Relaxed point defects in Mg3Ta4O12F2 (C2/c)

Each is one defect in a periodic cell, named by the atoms that it adds and removes. Nearby atoms may have rearranged, and its site needn't be the most stable one. Unless it was free, the lattice is the bulk crystal's, which may come from another functional.

Mg in place of one O atom (F16Mg25O95Ta32, charge -2), loosely relaxed in r2SCAN:
168
Lattice="0 -11.4129 0 0.8795 -5.7065 -10.0979 16.5997 2.8532 0.2392" pbc="T T T"
O 11.46 -12.055 -9.921
O 6.577 -10.748 -9.937
O 16.089 -12.01 -9.6
O 16.075 -6.315 -9.603
O 16.313 -9.208 -9.518
O 16.321 -3.494 -9.51
O 4.431 -12.102 -9.342
O 4.236 -9.309 -9.317
Mg 10.269 -10.517 -9.195
O 4.299 -6.544 -9.163
Mg 10.446 -4.717 -9.221
O 4.189 -14.857 -9.137
F 9.089 -14.77 -9.126
Ta 12.564 -13.222 -9.061
Ta 12.572 -7.542 -9.063
F 8.928 -9.099 -9.03
Mg 0.839 -16.214 -8.819
Mg 0.819 -10.542 -8.814
Ta 15.134 -10.39 -8.827
Ta 15.139 -4.686 -8.833
F 9.094 -6.314 -8.66
Ta 2.982 -13.265 -8.623
Ta 2.916 -7.628 -8.513
Ta 5.501 -4.828 -8.546
F 9.137 -11.992 -8.409
Ta 5.504 -10.442 -8.357
Mg 7.766 -13.459 -8.219
Mg 7.617 -7.734 -8.154
O 13.839 -12.114 -8.056
O 13.668 -9.263 -8.088
O 13.838 -6.423 -8.058
O 13.675 -3.568 -8.085
O 1.768 -12.092 -7.878
O 1.722 -6.397 -7.871
O 1.962 -14.858 -7.762
O 1.98 -9.25 -7.721
O 6.79 -3.686 -7.677
O 11.535 -13.648 -7.485
O 6.366 -12.071 -7.467
O 6.625 -9.294 -7.476
O 11.519 -7.93 -7.491
O 11.249 -10.719 -7.399
O 6.352 -6.382 -7.381
O 11.241 -5.031 -7.416
O 15.856 -10.792 -7.08
O 15.857 -5.096 -7.083
O 16.086 -7.921 -6.976
O 16.082 -2.199 -6.989
O 4.024 -13.567 -6.801
O 4.216 -10.754 -6.806
O 3.995 -7.911 -6.77
Mg 10.084 -12.278 -6.685
Mg 10.1 -6.576 -6.713
O 4.172 -5.043 -6.718
F 8.761 -7.958 -6.555
F 8.782 -13.708 -6.513
Ta 12.351 -9.552 -6.535
Ta 12.355 -3.86 -6.545
Ta 14.921 -12.412 -6.315
Mg 0.62 -12.34 -6.251
Ta 14.922 -6.719 -6.305
Mg 0.579 -6.619 -6.253
Ta 2.789 -3.876 -6.062
Ta 2.826 -9.611 -5.989
Ta 5.331 -12.483 -5.887
F 8.957 -10.805 -5.895
Ta 5.278 -6.704 -5.855
F 8.948 -5.151 -5.932
Mg 7.517 -3.8 -5.829
Mg 7.552 -9.426 -5.7
O 13.452 -7.829 -5.565
O 13.463 -2.141 -5.575
O 13.615 -10.678 -5.529
O 13.617 -4.98 -5.533
O 1.562 -5.056 -5.378
O 1.59 -10.785 -5.329
O 1.818 -13.682 -5.222
O 1.794 -8 -5.221
O 6.229 -10.854 -4.965
O 11.317 -9.15 -4.953
O 6.437 -7.868 -5.012
O 11.322 -3.465 -4.966
O 6.45 -2.247 -5.048
O 11.059 -12.083 -4.882
O 11.042 -6.363 -4.897
O 6.164 -5.106 -4.887
O 15.651 -6.316 -4.559
O 15.641 -0.608 -4.565
O 15.867 -3.504 -4.451
O 15.877 -9.204 -4.448
O 4.072 -12.177 -4.325
O 3.9 -9.312 -4.33
O 3.842 -3.58 -4.284
Mg 9.906 -10.512 -4.182
O 4.022 -6.459 -4.211
Mg 9.873 -4.826 -4.184
F 8.567 -9.111 -3.999
Ta 12.131 -7.528 -4.019
F 8.554 -3.423 -4.011
Ta 12.164 -1.85 -4.042
Ta 14.704 -10.399 -3.786
Mg 0.387 -4.819 -3.763
Ta 14.689 -4.703 -3.783
Mg 0.426 -10.502 -3.705
Ta 2.572 -7.654 -3.476
Ta 2.63 -1.843 -3.474
F 8.721 -6.258 -3.385
F 8.791 -0.601 -3.377
Ta 5.256 -10.512 -3.344
Ta 5.125 -4.701 -3.332
Mg 7.337 -1.992 -3.269
Mg 7.328 -7.649 -3.234
O 13.264 -9.244 -3.036
O 13.416 -6.418 -3.006
O 13.243 -3.575 -3.032
O 13.409 -0.725 -3.011
O 1.341 -12.114 -2.857
O 1.372 -6.411 -2.864
O 1.559 -3.489 -2.756
O 1.686 -9.211 -2.699
O 6.238 -9.201 -2.503
O 6.261 -3.534 -2.475
O 11.121 -2.249 -2.452
O 10.881 -10.681 -2.393
O 11.106 -7.905 -2.43
O 5.965 -6.303 -2.356
O 10.82 -5.01 -2.363
O 6.122 -0.563 -2.357
O 3.767 -10.834 -2.027
O 15.433 -5.092 -2.036
O 15.422 0.613 -2.034
O 15.682 -7.896 -1.906
O 15.659 -2.203 -1.932
O 3.799 -5.002 -1.758
O 3.516 -2.196 -1.765
O 3.669 -7.903 -1.703
Mg 9.898 -0.856 -1.749
Mg 9.64 -6.506 -1.637
Ta 11.963 -9.509 -1.498
F 8.329 -7.917 -1.497
Ta 11.92 -3.857 -1.48
F 8.352 -2.046 -1.357
Ta 14.495 -6.7 -1.253
Ta 14.485 -1.006 -1.261
Mg 0.18 -6.623 -1.244
Mg 0.187 -0.885 -1.222
Ta 2.365 -3.819 -1.03
Ta 2.614 -9.656 -0.861
F 8.606 0.671 -0.918
Ta 4.887 -6.653 -0.803
F 8.472 -5.027 -0.848
Mg 7.087 -9.24 -0.687
Mg 6.983 -3.685 -0.616
Ta 4.719 -0.609 -0.627
O 13.024 -7.811 -0.505
O 13.184 -4.978 -0.476
O 13.012 -2.121 -0.51
O 13.191 0.746 -0.486
O 1.15 -5.039 -0.351
Mg 7.348 -0.651 -0.416
O 1.239 -10.75 -0.311
O 1.361 -7.957 -0.219
O 1.289 -2.294 -0.182
O 10.904 -9.133 0.081
O 6.013 -7.788 0.074
O 10.862 -3.445 0.086
O 6.036 -1.98 0.062
O 10.608 -0.646 0.151

Mg in place of one O atom (F16Mg25O95Ta32, charge +3, atomic moments summing to 0.8 μB), loosely relaxed in r2SCAN:
168
Lattice="0 -11.4129 0 0.8795 -5.7065 -10.0979 16.5997 2.8532 0.2392" pbc="T T T"
O 11.488 -12.076 -9.9
O 6.622 -10.839 -9.943
O 11.543 -6.386 -9.931
O 6.833 -5.074 -9.785
O 16.119 -12.002 -9.615
O 16.114 -6.285 -9.603
O 16.347 -9.205 -9.506
O 16.334 -3.485 -9.499
O 4.289 -14.932 -9.404
O 4.462 -12.13 -9.357
O 4.279 -9.272 -9.368
O 4.388 -6.49 -9.307
Mg 10.6 -4.784 -9.284
Mg 10.422 -10.506 -9.231
Ta 12.643 -7.556 -9.064
Ta 12.606 -13.229 -9.044
F 8.992 -9.221 -9.026
F 8.964 -14.951 -8.845
Ta 15.154 -10.392 -8.824
Ta 15.132 -4.666 -8.828
Mg 17.364 -13.336 -8.586
Ta 3 -13.234 -8.583
Mg 17.347 -7.662 -8.592
Ta 2.891 -7.635 -8.552
Ta 5.242 -4.906 -8.555
Mg 7.65 -13.2 -8.409
Ta 5.54 -10.408 -8.398
F 9.192 -6.382 -8.443
F 9.201 -12.192 -8.195
Mg 7.828 -7.889 -8.236
O 13.732 -9.241 -8.065
O 13.873 -6.396 -8.054
O 13.677 -3.552 -8.065
O 13.867 -12.103 -8.041
Mg 8.002 -5 -8.018
O 1.815 -12.053 -7.905
O 1.785 -6.361 -7.904
O 2.064 -14.857 -7.805
O 2.012 -9.204 -7.775
O 11.539 -13.625 -7.456
O 6.65 -9.278 -7.485
O 11.587 -7.927 -7.489
F 6.785 -3.524 -7.451
O 6.375 -12.036 -7.443
O 11.318 -10.651 -7.433
O 6.476 -6.206 -7.407
O 11.228 -5.008 -7.386
O 15.9 -10.803 -7.085
O 15.884 -5.078 -7.086
O 16.115 -7.894 -6.965
O 16.11 -2.182 -6.975
O 4.104 -13.545 -6.857
O 4.084 -7.844 -6.868
O 4.237 -10.711 -6.83
O 4.225 -4.991 -6.808
Mg 10.261 -6.682 -6.679
Mg 10.341 -12.128 -6.647
Ta 12.416 -9.512 -6.508
F 8.783 -7.961 -6.508
Ta 12.361 -3.84 -6.517
Ta 14.917 -12.41 -6.296
Mg 0.549 -12.324 -6.295
Ta 14.927 -6.692 -6.31
F 8.766 -4.913 -6.205
Mg 17.129 -3.738 -6.053
Ta 2.805 -9.602 -6.018
Ta 2.786 -3.839 -6.041
F 8.969 -10.87 -5.858
Ta 5.325 -6.727 -5.851
Ta 5.331 -12.381 -5.845
Mg 7.603 -9.451 -5.685
O 13.651 -10.677 -5.523
O 13.466 -7.806 -5.549
O 13.624 -4.97 -5.525
O 13.469 -2.125 -5.543
O 1.604 -10.778 -5.368
O 1.6 -5.04 -5.382
Mg 7.37 -3.81 -5.421
O 1.848 -13.647 -5.265
O 1.827 -7.962 -5.307
O 11.331 -9.128 -4.955
O 6.448 -7.878 -5.016
O 11.306 -3.433 -4.953
O 6.532 -2.112 -5.036
O 6.166 -10.778 -4.913
O 11.005 -6.336 -4.869
O 6.122 -5.137 -4.868
O 11.083 -12.046 -4.829
O 15.666 -6.289 -4.568
O 15.671 -0.585 -4.56
O 15.897 -9.201 -4.454
O 15.889 -3.485 -4.45
O 4.037 -12.118 -4.301
O 3.843 -9.282 -4.312
O 4.017 -6.434 -4.323
O 3.875 -3.56 -4.32
Mg 9.923 -10.507 -4.111
Mg 9.977 -4.779 -4.093
F 8.57 -9.103 -3.985
Ta 12.132 -7.51 -4.002
F 8.613 -3.378 -4.038
Ta 12.172 -1.83 -3.975
Ta 14.704 -10.385 -3.776
Mg 0.328 -4.774 -3.782
Ta 14.696 -4.679 -3.784
Ta 2.562 -7.527 -3.572
Mg 16.905 -7.65 -3.55
Ta 2.596 -1.818 -3.506
F 8.71 -6.2 -3.391
Ta 5.153 -10.404 -3.315
Ta 5.09 -4.698 -3.283
F 8.736 -0.535 -3.32
Mg 7.392 -7.648 -3.214
Mg 7.374 -1.906 -3.151
O 13.261 -9.237 -3.039
O 13.417 -6.397 -3.007
O 13.254 -3.548 -3.031
O 13.433 -0.69 -2.992
O 1.38 -6.345 -2.878
O 1.401 -12.034 -2.848
O 1.577 -9.155 -2.796
O 1.623 -3.439 -2.76
O 6.251 -9.203 -2.505
O 6.261 -3.525 -2.521
O 11.109 -7.916 -2.429
O 5.934 -6.319 -2.381
O 11.117 -2.232 -2.414
O 5.963 -0.582 -2.379
O 10.847 -10.709 -2.315
O 10.843 -5.023 -2.314
O 15.447 -5.077 -2.045
O 15.457 0.633 -2.038
O 15.676 -7.882 -1.929
O 15.69 -2.167 -1.926
O 3.606 -7.834 -1.824
O 3.799 -4.994 -1.758
O 3.661 -2.107 -1.787
O 3.851 -10.649 -1.704
Mg 9.699 -6.559 -1.626
Mg 9.719 -0.873 -1.619
Ta 11.964 -9.528 -1.499
F 8.343 -7.957 -1.452
Ta 11.951 -3.845 -1.471
F 8.338 -2.268 -1.444
Ta 14.481 -6.689 -1.257
Mg 0.109 -6.59 -1.265
Ta 14.498 -0.981 -1.249
Ta 2.312 -9.531 -1.079
Ta 2.351 -3.842 -1.018
Mg 16.704 1.978 -1.018
Mg 7.186 -9.416 -0.754
Ta 4.88 -6.723 -0.83
F 8.493 -5.168 -0.797
Ta 4.947 -0.938 -0.751
F 8.564 0.627 -0.763
Mg 7.161 -3.737 -0.694
O 13.044 -7.809 -0.492
O 13.214 -4.976 -0.469
O 13.069 -2.132 -0.506
O 13.211 0.746 -0.477
O 1.174 -10.731 -0.335
O 1.166 -5.032 -0.34
O 1.385 -7.939 -0.237
O 1.355 -2.244 -0.234
O 5.984 -7.942 0
O 10.917 -9.117 0.086
O 10.914 -3.45 0.103
O 6.006 -2.174 0.083

Mg in place of one O atom (F16Mg25O95Ta32, charge +1, atomic moments summing to 0.8 μB), loosely relaxed in r2SCAN:
168
Lattice="0 -11.4129 0 0.8795 -5.7065 -10.0979 16.5997 2.8532 0.2392" pbc="T T T"
O 6.921 -7.787 -10.009
O 11.48 -12.05 -9.922
O 6.571 -10.793 -9.929
O 11.445 -6.355 -9.935
O 16.099 -12.009 -9.614
O 16.084 -6.312 -9.619
O 16.314 -9.209 -9.51
O 16.313 -3.505 -9.509
O 4.314 -14.991 -9.433
O 4.266 -9.301 -9.351
O 4.443 -12.143 -9.337
O 4.376 -6.471 -9.263
Mg 10.314 -10.524 -9.19
Mg 10.47 -4.701 -9.192
F 9.056 -14.782 -9.079
Ta 12.57 -13.223 -9.055
Ta 12.554 -7.542 -9.062
F 8.936 -9.125 -9.023
Mg 0.776 -16.229 -8.826
Mg 0.77 -10.529 -8.83
Ta 15.12 -10.392 -8.832
Ta 15.117 -4.693 -8.84
Ta 3.016 -13.299 -8.58
F 9.051 -6.339 -8.62
Ta 2.941 -7.612 -8.548
F 9.137 -11.974 -8.405
Ta 5.511 -10.457 -8.351
Ta 5.563 -4.792 -8.434
Mg 7.785 -13.391 -8.216
O 13.851 -12.113 -8.057
O 13.67 -9.262 -8.087
Mg 7.686 -7.808 -8.098
O 13.836 -6.423 -8.067
O 13.674 -3.568 -8.083
O 1.815 -12.109 -7.918
O 1.764 -6.402 -7.89
O 2.058 -14.908 -7.808
O 2.018 -9.226 -7.765
O 6.751 -3.632 -7.647
O 11.53 -13.654 -7.487
O 11.513 -7.936 -7.491
O 6.355 -12.068 -7.406
O 11.251 -10.726 -7.389
O 6.623 -9.325 -7.448
O 6.396 -6.404 -7.391
O 11.237 -5.039 -7.401
O 15.877 -10.802 -7.094
O 15.866 -5.104 -7.099
O 16.108 -7.914 -6.981
O 16.103 -2.197 -6.984
O 4.069 -13.582 -6.824
O 4.221 -10.74 -6.774
O 4.037 -7.89 -6.813
O 4.212 -5.056 -6.828
Mg 10.102 -12.276 -6.675
Mg 10.117 -6.586 -6.675
F 8.759 -13.692 -6.509
Ta 12.352 -9.554 -6.533
F 8.768 -7.979 -6.493
Ta 12.356 -3.862 -6.542
Ta 14.917 -12.415 -6.318
Mg 0.561 -12.334 -6.301
Ta 14.91 -6.721 -6.321
Ta 2.816 -3.909 -6.062
Ta 2.795 -9.59 -6.019
Mg 17.136 -3.771 -6.049
F 8.93 -10.836 -5.864
Ta 5.321 -6.724 -5.854
F 8.942 -5.141 -5.929
Ta 5.331 -12.444 -5.822
Mg 7.578 -3.754 -5.768
Mg 7.557 -9.468 -5.654
O 13.461 -7.835 -5.569
O 13.47 -2.142 -5.577
O 13.624 -10.689 -5.536
O 13.625 -4.987 -5.54
O 1.603 -10.791 -5.363
O 1.589 -5.069 -5.386
O 1.818 -13.687 -5.287
O 1.816 -7.978 -5.264
O 11.319 -9.15 -4.953
O 6.42 -7.903 -4.987
O 11.324 -3.458 -4.968
O 6.441 -2.222 -5.003
O 11.048 -12.08 -4.868
O 11.05 -6.358 -4.889
O 6.16 -5.097 -4.907
O 6.184 -10.854 -4.83
O 15.656 -6.316 -4.58
O 15.653 -0.605 -4.574
O 15.887 -9.217 -4.462
O 15.878 -3.511 -4.458
O 3.868 -9.303 -4.28
O 4.012 -6.42 -4.271
O 3.846 -3.58 -4.31
O 4.059 -12.166 -4.21
Mg 9.917 -10.506 -4.17
Mg 9.907 -4.813 -4.185
F 8.548 -9.124 -3.962
Ta 12.14 -7.529 -4.022
F 8.557 -3.416 -3.994
Ta 12.165 -1.846 -4.046
Mg 0.331 -10.507 -3.775
Ta 14.687 -10.399 -3.794
Ta 14.682 -4.702 -3.79
Ta 2.569 -7.545 -3.53
Mg 16.923 -1.954 -3.548
Ta 2.548 -1.864 -3.545
F 8.727 -6.226 -3.394
Ta 5.148 -10.405 -3.27
Ta 5.147 -4.694 -3.327
F 8.749 -0.574 -3.329
Mg 7.377 -7.626 -3.242
Mg 7.383 -1.99 -3.234
O 13.264 -9.248 -3.037
O 13.424 -6.413 -3.013
O 13.259 -3.565 -3.032
O 13.412 -0.712 -3.019
O 1.358 -12.083 -2.869
O 1.363 -6.364 -2.862
O 1.603 -9.166 -2.764
O 1.566 -3.485 -2.764
O 6.247 -3.503 -2.456
O 11.125 -2.248 -2.459
O 10.854 -10.673 -2.372
O 6.234 -9.188 -2.449
O 11.115 -7.902 -2.433
O 5.952 -6.297 -2.369
O 10.843 -4.996 -2.375
O 6.068 -0.523 -2.12
O 15.442 -5.098 -2.048
O 15.43 0.609 -2.048
O 15.67 -7.9 -1.926
O 15.656 -2.195 -1.932
O 3.798 -10.721 -1.755
O 3.622 -7.839 -1.794
O 3.803 -4.984 -1.771
O 3.521 -2.162 -1.767
Mg 9.706 -6.486 -1.656
Mg 9.914 -0.869 -1.743
Ta 11.956 -9.503 -1.497
F 8.37 -7.864 -1.512
Ta 11.935 -3.847 -1.482
Ta 14.481 -6.704 -1.26
F 8.331 -2.05 -1.338
Ta 14.465 -1.003 -1.266
Mg 0.109 -0.914 -1.251
Ta 2.327 -9.559 -0.997
Ta 2.332 -3.872 -1.027
Mg 16.705 -3.759 -1.018
F 8.502 -5.05 -0.85
F 8.513 0.702 -0.867
Ta 4.875 -6.692 -0.811
Mg 7.226 -9.148 -0.707
Ta 4.707 -0.935 -0.722
Mg 7.042 -3.778 -0.617
O 13.027 -7.817 -0.502
O 13.194 -4.98 -0.481
O 13.005 -2.114 -0.509
O 13.185 0.738 -0.492
O 1.159 -10.787 -0.33
O 1.146 -5.07 -0.34
Mg 7.374 -0.693 -0.32
O 1.358 -7.963 -0.227
O 1.331 -2.291 -0.205
O 10.896 -9.127 0.079
O 6.005 -7.829 0.068
O 10.863 -3.441 0.081

Mg in place of one O atom (F16Mg25O95Ta32, charge -1, atomic moments summing to 0.8 μB), loosely relaxed in r2SCAN:
168
Lattice="0 -11.4129 0 0.8795 -5.7065 -10.0979 16.5997 2.8532 0.2392" pbc="T T T"
O 11.463 -12.05 -9.921
O 6.578 -10.756 -9.935
O 16.092 -12.009 -9.603
O 16.078 -6.313 -9.607
O 16.314 -9.211 -9.516
O 16.325 -3.497 -9.507
O 4.433 -12.109 -9.343
O 4.238 -9.315 -9.323
Mg 10.275 -10.512 -9.194
Mg 10.45 -4.717 -9.214
O 4.209 -14.86 -9.145
F 9.072 -14.781 -9.114
Ta 12.564 -13.22 -9.061
Ta 12.568 -7.539 -9.063
O 4.337 -6.557 -9.147
F 8.919 -9.095 -9.035
Mg 0.826 -16.216 -8.82
Mg 0.798 -10.541 -8.815
Ta 15.127 -10.39 -8.827
Ta 15.134 -4.685 -8.835
F 9.071 -6.31 -8.66
Ta 2.98 -13.26 -8.612
Ta 2.911 -7.641 -8.522
Ta 5.508 -4.821 -8.525
F 9.136 -11.987 -8.41
Ta 5.505 -10.447 -8.356
Mg 7.77 -13.436 -8.224
O 13.841 -12.114 -8.055
O 13.668 -9.261 -8.088
Mg 7.619 -7.746 -8.148
O 13.837 -6.421 -8.059
O 13.675 -3.568 -8.084
O 1.771 -12.085 -7.878
O 1.739 -6.399 -7.874
O 1.974 -14.862 -7.767
O 1.985 -9.247 -7.724
O 6.756 -3.676 -7.691
O 11.533 -13.651 -7.487
O 6.362 -12.074 -7.461
O 6.62 -9.298 -7.47
O 11.517 -7.932 -7.493
O 11.247 -10.719 -7.397
O 6.352 -6.373 -7.388
O 11.238 -5.032 -7.413
O 15.859 -10.794 -7.083
O 15.861 -5.098 -7.088
O 16.088 -7.919 -6.973
O 16.09 -2.199 -6.986
O 4.027 -13.566 -6.801
O 4.219 -10.751 -6.799
O 4 -7.907 -6.773
O 4.187 -5.039 -6.757
Mg 10.088 -12.281 -6.684
Mg 10.105 -6.579 -6.705
F 8.758 -7.958 -6.551
F 8.77 -13.713 -6.525
Ta 12.351 -9.553 -6.534
Ta 12.356 -3.86 -6.545
Ta 14.92 -12.413 -6.315
Mg 0.601 -12.335 -6.257
Ta 14.917 -6.717 -6.306
Mg 0.571 -6.622 -6.258
Ta 2.793 -3.88 -6.067
Ta 2.819 -9.61 -5.991
Ta 5.329 -12.48 -5.879
F 8.953 -10.816 -5.89
F 8.943 -5.149 -5.937
Ta 5.282 -6.714 -5.848
Mg 7.529 -3.794 -5.819
Mg 7.564 -9.433 -5.7
O 13.454 -7.829 -5.565
O 13.465 -2.141 -5.575
O 13.617 -10.68 -5.529
O 13.62 -4.979 -5.533
O 1.574 -5.059 -5.38
O 1.598 -10.788 -5.326
O 1.818 -13.682 -5.233
O 1.801 -8.001 -5.217
O 11.317 -9.149 -4.954
O 6.437 -7.878 -5.012
O 11.323 -3.462 -4.969
O 6.447 -2.248 -5.047
O 11.054 -12.084 -4.878
O 6.232 -10.859 -4.945
O 11.043 -6.361 -4.896
O 6.161 -5.106 -4.897
O 15.654 -6.313 -4.563
O 15.646 -0.606 -4.567
O 15.88 -9.203 -4.445
O 15.873 -3.505 -4.449
O 4.079 -12.181 -4.304
O 3.91 -9.31 -4.326
O 3.843 -3.583 -4.292
Mg 9.91 -10.512 -4.18
O 4.022 -6.459 -4.223
Mg 9.882 -4.818 -4.188
F 8.566 -9.113 -3.996
Ta 12.133 -7.526 -4.019
F 8.552 -3.42 -4.013
Ta 12.165 -1.848 -4.042
Ta 14.699 -10.397 -3.787
Mg 0.376 -4.818 -3.767
Ta 14.687 -4.701 -3.784
Mg 0.412 -10.497 -3.708
Ta 2.567 -7.644 -3.471
Ta 2.614 -1.848 -3.494
F 8.724 -6.245 -3.388
F 8.772 -0.591 -3.364
Ta 5.243 -10.485 -3.348
Ta 5.129 -4.702 -3.335
Mg 7.341 -1.99 -3.265
Mg 7.346 -7.641 -3.241
O 13.264 -9.246 -3.034
O 13.419 -6.417 -3.007
O 13.248 -3.571 -3.03
O 13.41 -0.723 -3.011
O 1.347 -12.112 -2.859
O 1.376 -6.403 -2.856
O 1.572 -3.489 -2.757
O 1.689 -9.21 -2.689
O 6.248 -9.203 -2.492
O 6.254 -3.528 -2.476
O 11.121 -2.248 -2.455
O 10.87 -10.679 -2.385
O 11.109 -7.904 -2.431
O 5.965 -6.304 -2.36
O 10.827 -5.002 -2.368
O 6.095 -0.56 -2.296
O 3.766 -10.819 -2.028
O 15.436 -5.094 -2.039
O 15.426 0.611 -2.038
O 15.686 -7.895 -1.902
O 15.663 -2.201 -1.928
O 3.803 -4.999 -1.761
O 3.524 -2.173 -1.754
O 3.674 -7.9 -1.709
Mg 9.896 -0.861 -1.747
Mg 9.659 -6.491 -1.643
Ta 11.96 -9.508 -1.497
F 8.347 -7.898 -1.504
Ta 11.925 -3.853 -1.48
F 8.339 -2.048 -1.355
Ta 14.492 -6.701 -1.253
Ta 14.482 -1.006 -1.263
Mg 0.165 -6.632 -1.243
Mg 0.169 -0.891 -1.229
Ta 2.359 -3.838 -1.028
Ta 2.598 -9.652 -0.864
F 8.567 0.676 -0.907
Ta 4.891 -6.656 -0.803
F 8.475 -5.027 -0.849
Mg 7.143 -9.203 -0.704
Ta 4.676 -0.67 -0.673
Mg 6.991 -3.699 -0.621
O 13.024 -7.812 -0.503
O 13.186 -4.978 -0.477
O 13.011 -2.118 -0.509
O 13.19 0.746 -0.486
Mg 7.339 -0.669 -0.399
O 1.249 -10.764 -0.308
O 1.151 -5.049 -0.345
O 1.375 -7.969 -0.216
O 1.301 -2.294 -0.189
O 10.899 -9.131 0.08
O 6.01 -7.808 0.07
O 10.861 -3.441 0.083
O 6.009 -1.992 0.059
O 10.594 -0.646 0.153

Mg in place of one Ta atom (F16Mg25O96Ta31, charge -3), loosely relaxed in r2SCAN:
168
Lattice="0 -11.4129 0 0.8795 -5.7065 -10.0979 16.5997 2.8532 0.2392" pbc="T T T"
O 6.613 -10.794 -9.99
O 6.594 -5.095 -9.99
O 11.479 -12.09 -9.909
O 11.479 -6.375 -9.909
O 16.085 -12.02 -9.609
O 16.084 -6.307 -9.596
O 16.295 -9.207 -9.474
O 16.342 -3.493 -9.503
O 4.316 -14.951 -9.449
O 4.469 -12.129 -9.363
O 4.296 -9.258 -9.36
O 4.454 -6.419 -9.374
Mg 10.312 -10.547 -9.194
Mg 10.302 -4.834 -9.196
F 8.988 -14.826 -9.056
F 8.993 -9.132 -9.054
Ta 12.568 -13.266 -9.042
Ta 12.565 -7.551 -9.04
Mg 0.883 -16.19 -8.833
Mg 0.835 -10.517 -8.787
Ta 15.115 -10.415 -8.821
Ta 15.152 -4.68 -8.829
Ta 3.05 -7.546 -8.578
Ta 2.97 -13.407 -8.489
F 9.161 -11.997 -8.414
Ta 5.569 -10.455 -8.422
F 9.178 -6.299 -8.419
Ta 5.507 -4.675 -8.386
Mg 7.763 -13.399 -8.272
Mg 7.783 -7.702 -8.27
O 13.67 -9.288 -8.061
O 13.689 -3.57 -8.059
O 13.853 -12.152 -8.039
O 13.841 -6.431 -8.044
O 1.798 -12.1 -7.92
O 1.817 -6.372 -7.929
O 2.041 -14.901 -7.836
O 2.058 -9.171 -7.814
O 6.67 -9.263 -7.557
O 11.534 -13.648 -7.46
O 11.534 -7.945 -7.456
O 6.459 -6.338 -7.496
O 6.677 -3.534 -7.544
O 6.43 -12.017 -7.436
O 11.254 -10.736 -7.385
O 11.255 -5.024 -7.39
O 15.847 -10.813 -7.076
O 15.862 -5.096 -7.081
O 16.1 -7.906 -6.964
O 4.145 -13.514 -6.878
O 4.326 -5.073 -6.896
O 16.159 -2.184 -6.934
O 4.248 -10.707 -6.848
O 4.078 -7.855 -6.835
Mg 10.083 -12.274 -6.67
Mg 10.087 -6.572 -6.674
F 8.78 -13.699 -6.535
Ta 12.346 -9.565 -6.514
F 8.794 -8.009 -6.541
Ta 12.348 -3.855 -6.52
Mg 0.613 -12.392 -6.296
Ta 14.929 -12.436 -6.287
Ta 14.911 -6.717 -6.301
Mg 0.627 -6.599 -6.279
Ta 2.813 -9.608 -6.069
Mg 2.798 -4.062 -5.98
Ta 5.347 -12.419 -5.873
F 8.934 -10.825 -5.88
Ta 5.386 -6.645 -5.935
F 8.95 -5.115 -5.887
Mg 7.547 -9.41 -5.73
Mg 7.568 -3.702 -5.735
O 13.618 -10.697 -5.517
O 13.452 -7.842 -5.54
O 13.609 -4.991 -5.519
O 13.456 -2.133 -5.54
O 1.608 -10.818 -5.422
O 1.707 -8.078 -5.357
O 1.733 -13.74 -5.263
O 6.49 -7.831 -5.039
O 1.79 -5.544 -5.029
O 6.474 -2.153 -4.998
O 11.028 -12.091 -4.859
O 6.157 -10.764 -4.93
O 11.309 -9.181 -4.932
O 11.03 -6.386 -4.861
O 6.22 -5.058 -4.933
O 11.313 -3.469 -4.937
O 15.631 -6.32 -4.552
O 15.864 -9.214 -4.463
O 15.827 -3.501 -4.453
O 15.645 -0.617 -4.544
O 3.833 -9.229 -4.373
O 4.008 -12.111 -4.343
O 4.141 -6.405 -4.305
O 3.867 -3.541 -4.195
Mg 9.859 -10.541 -4.141
Mg 9.867 -4.838 -4.143
F 8.547 -9.123 -3.988
Ta 12.121 -7.561 -3.997
F 8.573 -3.404 -3.997
Ta 12.123 -1.851 -3.994
Mg 0.412 -10.514 -3.793
Ta 14.693 -10.402 -3.774
Ta 2.464 -7.25 -3.78
Ta 14.674 -4.705 -3.769
Mg 0.419 -4.845 -3.746
Ta 2.573 -1.921 -3.662
Ta 5.085 -10.377 -3.369
F 8.72 -6.283 -3.354
Ta 5.141 -4.684 -3.365
F 8.716 -0.573 -3.348
Mg 7.307 -7.662 -3.201
Mg 7.335 -1.974 -3.187
O 13.234 -9.284 -3.015
O 13.39 -6.441 -2.99
O 13.22 -3.579 -3.013
O 13.395 -0.724 -2.992
O 1.389 -12.105 -2.914
O 1.569 -9.068 -2.86
O 1.285 -6.375 -2.698
O 1.563 -3.458 -2.722
O 6.205 -9.224 -2.499
O 6.259 -3.524 -2.477
O 11.089 -7.946 -2.409
O 5.957 -6.3 -2.362
O 11.089 -2.234 -2.409
O 5.929 -0.591 -2.425
O 10.815 -10.733 -2.334
O 10.811 -5.029 -2.333
O 15.398 -5.099 -2.018
O 15.423 0.613 -2.028
O 15.66 -7.907 -1.95
O 3.567 -7.75 -1.916
O 15.632 -2.2 -1.912
O 3.78 -10.645 -1.829
O 3.793 -4.973 -1.781
O 3.605 -2.125 -1.762
Mg 9.642 -6.579 -1.618
Mg 9.652 -0.859 -1.614
Ta 11.907 -9.559 -1.469
F 8.32 -7.993 -1.474
Ta 11.899 -3.854 -1.466
F 8.342 -2.273 -1.458
Ta 14.477 -6.727 -1.257
Mg 0.215 -0.883 -1.276
Ta 2.332 -9.441 -1.151
Mg 0.133 -6.6 -1.159
Ta 14.465 -1.002 -1.245
Ta 2.376 -3.841 -1.022
Ta 4.828 -6.725 -0.837
F 8.509 -5.123 -0.832
Ta 4.897 -0.981 -0.835
F 8.494 0.591 -0.837
Mg 7.083 -9.431 -0.679
Mg 7.112 -3.732 -0.682
O 13.018 -7.842 -0.489
O 13.167 -4.986 -0.463
O 13.011 -2.128 -0.486
O 13.185 0.736 -0.463
O 1.16 -10.672 -0.437
O 1.133 -4.983 -0.319
O 1.383 -7.926 -0.234
O 1.382 -2.221 -0.21
O 5.975 -7.882 0.021
O 6.007 -2.164 0.014
O 10.874 -9.175 0.118
O 10.868 -3.465 0.118
